Relaxed surfaces of Al2Te3 (Cc)

Miller indices refer to the conventional cell with roughly a = 7.3 Å, b = 12.7 Å, c = 7.2 Å, beta = 108.8°. A slab's termination, or an adsorbate's site, needn't be the most stable one. Unless it was free, the lattice is the bulk crystal's, which may come from another functional.

A (010) slab (8 Al and 12 Te atoms), relaxed in r2SCAN+rVV10:
20
Lattice="7.2406 0 0 -2.3209 6.8845 0 0 0 24.9957" pbc="T T F"
Te 2.488 1.062 6.978
Te 4.743 4.404 7.206
Al -1.93 6.804 7.759
Al 3.457 0.25 9.243
Te 1.291 4.432 9.175
Al 6.007 3.654 9.322
Te 6.018 1.002 9.5
Te 2.292 0.883 11.441
Al 2.392 3.43 11.385
Te 4.807 4.566 11.512
Te 1.187 4.566 13.484
Te 5.912 0.883 13.555
Al 6.013 3.43 13.61
Te 2.397 1.002 15.496
Al 2.387 3.654 15.673
Al 7.077 0.25 15.753
Te 4.911 4.432 15.821
Al 1.69 6.804 17.237
Te 1.123 4.404 17.79
Te 6.109 1.062 18.017

A (100) slab (12 Al and 18 Te atoms), relaxed in r2SCAN+rVV10 with the first 20 atoms held:
30
Lattice="7.2406 0 0 0 12.7277 0 0 0 25.5202" pbc="T T F"
Al 6.083 5.274 10.367
Al 2.462 7.454 10.367
Al 2.411 3.168 10.572
Al 6.031 9.56 10.572
Te 1.157 1.05 11.266
Te 4.957 3.062 11.342
Te 1.337 9.666 11.342
Te 4.777 11.678 11.266
Te 1.25 5.368 11.506
Te 4.87 7.36 11.506
Al 1.302 1.09 13.809
Al 4.922 11.638 13.809
Al 4.871 3.196 14.014
Al 1.25 9.532 14.014
Te 3.616 5.314 14.708
Te 7.237 7.414 14.708
Te 0.177 3.302 14.784
Te 3.797 9.426 14.784
Te 3.71 0.996 14.948
Te 0.089 11.732 14.948
Te 6.12 5.114 7.761
Te 2.5 7.614 7.761
Te 2.552 3.126 7.959
Te 6.173 9.601 7.959
Al 1.444 5.288 8.465
Al 5.065 7.439 8.465
Al 1.613 6.316 16.594
Al 5.234 6.412 16.594
Te 7.016 5.291 18.053
Te 3.396 7.437 18.053

A (110) slab (12 Al and 18 Te atoms), relaxed in r2SCAN+rVV10 with the first 15 atoms held:
30
Lattice="7.2406 0 0 -1.1604 7.2352 0 0 0 32.2007" pbc="T T F"
Al 4.922 2.314 12.003
Te 3.71 4.691 12.012
Te 0.089 2.939 12.96
Al 1.25 0.56 13.185
Te 3.797 0.832 13.913
Te 6.076 6.262 14.803
Te 2.456 4.415 15.802
Al 3.71 2.222 16.2
Te 6.257 2.682 16.826
Al 0.142 0.272 17.021
Te 2.549 0.731 18.068
Al 2.601 5.59 18.058
Te 5.009 6.214 19.015
Al 6.17 3.835 19.241
Te 1.476 4.108 19.968
Te 5.076 5.084 7.754
Te 1.203 3.113 8.685
Al 3.66 3.507 9.133
Te 4.803 1.13 9.738
Al 5.052 6.132 10.075
Te 0.273 6.712 10.754
Al 1.203 4.231 10.969
Te 4.975 2.256 20.825
Te 1.198 0.369 21.865
Al 1.563 5.55 22.29
Te 3.995 5.97 22.962
Al 5.02 3.58 23.057
Al 1.918 2.013 23.615
Te 0.274 4.011 24.059
Te 4.026 2.097 24.976

A (130) slab (12 Al and 18 Te atoms), relaxed in r2SCAN+rVV10 with the first 14 atoms held:
30
Lattice="7.2406 0 0 -3.4813 12.1301 0 0 0 25.6285" pbc="T T F"
Al 1.25 4.355 10.742
Te 2.456 9.002 11.085
Te 3.797 4.954 11.236
Te 4.87 1.08 11.275
Al 3.71 7.3 12.524
Al 2.601 11.146 12.453
Te -0.984 8.011 12.837
Te -0.004 3.834 12.909
Te 1.25 0.035 12.971
Al 0.142 6.02 14.209
Al -1.071 10.216 14.354
Te 3.616 2.733 14.697
Te 1.476 10.815 14.848
Te 2.549 6.941 14.887
Te 4.811 3.264 7.48
Te 2.785 11.453 7.453
Al 6.127 1.499 8.811
Te 1.401 2.203 9.201
Al 5.423 5.002 9.194
Te 0.34 6.271 9.201
Te -1.114 10.189 9.188
Al 1.307 10.825 9.372
Al 2.342 0.175 10.603
Al 4.28 4.98 15.481
Al 4.976 1.081 16.26
Te -2.311 9.774 16.525
Te -0.913 5.894 16.588
Te 0.098 1.996 16.733
Al 1.605 0.058 17.253
Te 3.78 0.542 18.467
